Relaxed surfaces of SrTiTeO6 (P312)

Miller indices refer to the conventional cell with roughly a = 5.2 Å, c = 5.5 Å. A slab's termination, or an adsorbate's site, needn't be the most stable one. Unless it was free, the lattice is the bulk crystal's, which may come from another functional.

A (10-11) slab (18 O, 3 Sr, 3 Te and 3 Ti atoms), relaxed in r2SCAN with the first 9 atoms held:
27
Lattice="5.1981 0 0 2.599 6.9957 0 0 0 24.4949" pbc="T T F"
O 6.168 4.205 11.146
O 7.185 6.993 11.189
Ti 2.599 5.183 11.663
O 3.616 3.523 11.958
Sr 2.599 1.202 12.237
O 4.228 5.86 12.537
Te 5.198 4.217 12.811
O 5.81 2.441 13.244
O 6.781 5.178 13.349
O 1.071 0.124 7.78
O 2.069 2.852 7.85
Ti 2.501 1.31 8.429
O 6.224 6.437 8.525
Sr 5.291 4.12 8.734
O 4.292 1.804 9.089
Te 5.191 0.11 9.326
O 3.225 5.319 9.856
O 1.538 1.098 10.061
O 3.723 1.17 14.499
O 4.624 4.093 14.694
Ti 5.269 2.318 15.129
O 1.086 0.576 15.351
Sr 2.53 5.346 15.568
Te 2.736 1.202 16.09
O 1.725 2.855 16.057
O 4.206 2.241 16.731
O 5.75 6.624 16.906

A (0001) slab (36 O, 6 Sr, 6 Te and 6 Ti atoms), relaxed in r2SCAN:
54
Lattice="5.1981 0 0 0 9.0033 0 0 0 31.4647" pbc="T T F"
Sr 5.105 8.882 8.197
O 3.578 2.649 9.204
O 3.733 6.447 9.232
O 3.085 0.025 9.277
O 0.977 1.655 9.275
O 0.569 4.529 9.252
O 1.059 7.248 9.32
Ti 5.134 3.049 10.223
Te 2.562 1.528 10.391
Te 0.024 5.986 10.351
Ti 2.65 7.47 10.483
O 1.562 2.787 11.404
O 4.515 4.544 11.398
O 1.626 6.138 11.438
O 1.988 0.027 11.476
O 4.134 1.747 11.459
O 4.305 7.29 11.487
Sr 2.604 4.415 13.046
Sr 5.187 0.092 13.067
O 0.612 4.53 14.648
O 3.582 6.188 14.636
O 0.936 7.289 14.632
O 3.209 0.03 14.654
O 1.052 1.737 14.664
O 3.605 2.751 14.67
Te 5.175 6.005 15.705
Ti 2.575 7.505 15.696
Te 2.622 1.503 15.759
Ti 0.024 3.004 15.768
O 1.987 0.028 16.817
O 4.216 1.686 16.828
O 1.663 2.788 16.833
O 4.588 4.532 16.811
O 1.547 6.239 16.801
O 4.192 7.252 16.794
Sr 2.61 4.594 18.398
Sr 5.193 8.917 18.419
O 0.973 1.636 20.027
O 3.492 2.789 19.978
O 0.611 4.529 19.989
O 3.663 6.249 20.006
O 3.282 0.042 20.067
O 1.037 7.289 20.061
Ti 5.147 2.968 20.982
Te 2.575 1.484 21.114
Te 0.037 6.029 21.074
Ti 2.663 7.551 21.242
O 1.54 2.746 22.145
O 2.03 0.028 22.213
O 4.064 1.945 22.233
O 4.712 4.526 22.187
O 1.622 6.157 22.19
O 4.22 7.15 22.26
Sr 2.692 4.381 23.268

A (2-1-12) slab (36 O, 6 Sr, 6 Te and 6 Ti atoms), relaxed in r2SCAN:
54
Lattice="7.4629 0 0 0 9.0033 0 0 0 25.3516" pbc="T T F"
O 6.656 8.956 7.454
O 1.437 6.288 7.732
O 1.643 2.636 7.994
O 6.146 2.617 8.022
O 6.064 6.431 8.005
Sr 3.995 0.051 8.147
Te 0.192 7.523 8.197
Ti 0.355 1.572 8.251
O 1.485 8.946 8.446
O 4.539 4.444 9.542
Sr 2.003 4.488 9.668
O 4.329 1.702 9.834
Te 5.779 2.978 9.842
Ti 5.685 5.977 9.794
O 4.248 7.34 9.84
O 7.289 7.289 10.025
O 7.279 1.736 10.077
O 6.953 4.481 10.114
O 2.754 8.996 11.454
O 2.483 2.805 11.714
O 5.436 2.806 11.736
O 2.489 6.244 11.659
O 5.369 6.233 11.748
Ti 3.968 1.511 11.79
Te 3.946 7.515 11.752
Sr 0.227 0.011 11.852
O 5.163 8.978 12.056
O 0.933 4.476 13.296
Sr 5.87 4.513 13.5
O 0.727 1.731 13.604
Te 2.15 3.013 13.599
Ti 2.128 6.012 13.561
O 0.66 7.308 13.616
O 3.614 7.307 13.638
O 3.607 1.743 13.693
O 3.342 4.494 13.898
O 6.607 8.982 15.238
O 6.271 2.787 15.327
O 6.28 6.237 15.274
O 1.848 2.838 15.512
O 1.767 6.204 15.518
Te 0.318 7.479 15.51
Ti 0.411 1.475 15.557
Sr 4.093 8.989 15.684
O 1.557 8.946 15.81
O 4.611 4.445 16.905
Ti 5.741 6.073 17.101
Te 5.904 3.021 17.155
Sr 2.101 4.553 17.204
O 0.032 1.929 17.346
O 7.413 7.119 17.33
O 4.453 7.137 17.358
O 4.66 1.787 17.619
O 6.903 4.454 17.897

A (11-22) slab (36 O, 6 Sr, 6 Te and 6 Ti atoms), relaxed in r2SCAN:
54
Lattice="7.4629 0 0 0 9.0033 0 0 0 27.1094" pbc="T T F"
O 3.934 8.991 7.859
O 1.975 7.089 8.506
O 1.86 1.809 8.628
Sr 0.1 0.051 9.003
Ti 3.459 1.452 9.072
Te 3.627 7.59 9.096
O 5.524 7.277 9.153
O 5.633 1.668 9.29
O 6.078 4.477 9.523
O 3.713 2.96 10.268
O 3.253 8.984 10.337
O 3.686 6.185 10.399
Te 5.612 2.983 10.644
Ti 5.655 5.945 10.645
Sr 1.798 4.502 10.711
O 0.015 2.744 11.118
O 0.054 6.293 11.116
O 0.215 8.993 11.446
O 5.282 4.468 11.853
O 5.44 1.783 12.174
O 5.498 7.268 12.186
Ti 7.323 1.522 12.641
Te 7.343 7.509 12.624
Sr 3.719 8.999 12.812
O 1.765 7.34 13.023
O 1.793 1.702 13.078
O 2.096 4.473 13.277
O 6.955 8.975 13.832
O 7.259 6.204 14.032
O 7.287 2.838 14.086
Sr 5.332 4.498 14.297
Te 1.708 3.007 14.485
Ti 1.728 6.023 14.468
O 3.554 2.767 14.924
O 3.611 6.285 14.936
O 3.769 8.969 15.257
O 1.374 4.491 15.664
O 1.534 1.791 15.993
O 1.574 7.246 15.991
Sr 7.254 0 16.398
Ti 3.396 1.444 16.464
Te 3.439 7.485 16.466
O 5.366 1.684 16.71
O 5.798 4.482 16.772
O 5.338 7.461 16.841
O 2.973 8.978 17.587
O 3.418 6.17 17.819
O 3.527 2.775 17.957
Te 5.424 3.088 18.013
Ti 5.593 5.954 18.037
Sr 1.488 4.553 18.106
O 7.191 6.31 18.481
O 7.077 2.588 18.603
O 5.118 4.489 19.251

A (10-12) slab (60 O, 10 Sr, 10 Te and 10 Ti atoms), relaxed in r2SCAN with the first 36 atoms held:
90
Lattice="10.3961 0 0 0 10.4754 0 0 0 27.0053" pbc="T T F"
O 3.211 3.576 11.402
O 8.41 3.576 11.402
Te 2.599 5.396 11.578
Te 7.797 5.396 11.578
O 1.629 7.038 11.859
O 6.827 7.038 11.859
O 0.97 2.063 12.302
O 6.168 2.063 12.302
Sr 2.599 9.344 12.345
Sr 7.797 9.344 12.345
O 4.182 6.126 12.402
O 9.38 6.126 12.402
O 3.616 1.152 12.845
O 8.814 1.152 12.845
Ti 2.599 2.816 13.112
Ti 7.797 2.816 13.112
O 1.987 4.682 13.261
O 7.185 4.682 13.261
O 0.612 10.183 13.704
O 5.81 10.183 13.704
Te 0 1.527 13.879
Te 5.198 1.527 13.879
O 4.228 3.168 14.161
O 9.426 3.168 14.161
Sr 0 5.475 14.646
Sr 5.198 5.475 14.646
O 3.569 8.67 14.604
O 8.767 8.67 14.604
O 1.583 2.257 14.703
O 6.781 2.257 14.703
O 1.017 7.758 15.146
O 6.215 7.758 15.146
Ti 0 9.423 15.413
Ti 5.198 9.423 15.413
O 4.586 0.813 15.562
O 9.784 0.813 15.562
O 6.251 9.893 7.843
O 0.937 10.068 7.86
Sr 7.87 7.063 8.059
O 3.603 9.161 8.187
O 8.785 9.153 8.253
O 2.264 1.984 8.749
Ti 2.505 0.275 8.784
O 7.193 1.987 8.752
Ti 7.635 0.339 8.877
O 0.41 7.516 9.073
O 5.8 7.502 9.09
Te 5.116 9.342 9.267
Te 10.35 9.397 9.312
O 9.401 0.556 9.745
O 4.238 0.496 9.784
Sr 0.226 2.693 10.02
Sr 5.157 2.742 9.988
O 3.613 5.84 10.017
O 8.769 5.918 9.978
O 6.677 10.007 10.305
O 1.504 10.062 10.297
O 6.241 5.014 10.509
O 1.002 5.011 10.58
Ti 0.019 6.74 10.75
Ti 5.151 6.684 10.743
O 4.503 8.5 10.926
O 9.74 8.582 10.995
O 3.272 6.316 16.053
O 8.502 6.349 16.136
Te 2.597 8.119 16.176
Te 7.821 8.152 16.193
O 1.659 9.765 16.483
O 6.78 9.758 16.553
Sr 2.509 1.64 16.811
Sr 7.784 1.627 16.806
O 1.063 4.746 16.779
O 6.31 4.718 16.779
O 4.172 8.903 17.033
O 9.341 8.958 16.997
O 3.674 3.849 17.311
O 8.849 3.857 17.27
Ti 2.597 5.55 17.789
Ti 7.89 5.551 17.819
O 7.15 7.38 17.889
O 2.179 7.382 17.953
Te 5.303 4.146 18.244
Te 0.079 4.126 18.261
O 0.454 2.356 18.445
O 5.711 2.399 18.543
O 4.244 5.644 18.894
Sr 5.095 7.868 18.914
O 9.413 5.529 18.977
O 1.585 4.814 19.219
O 6.721 4.964 19.243
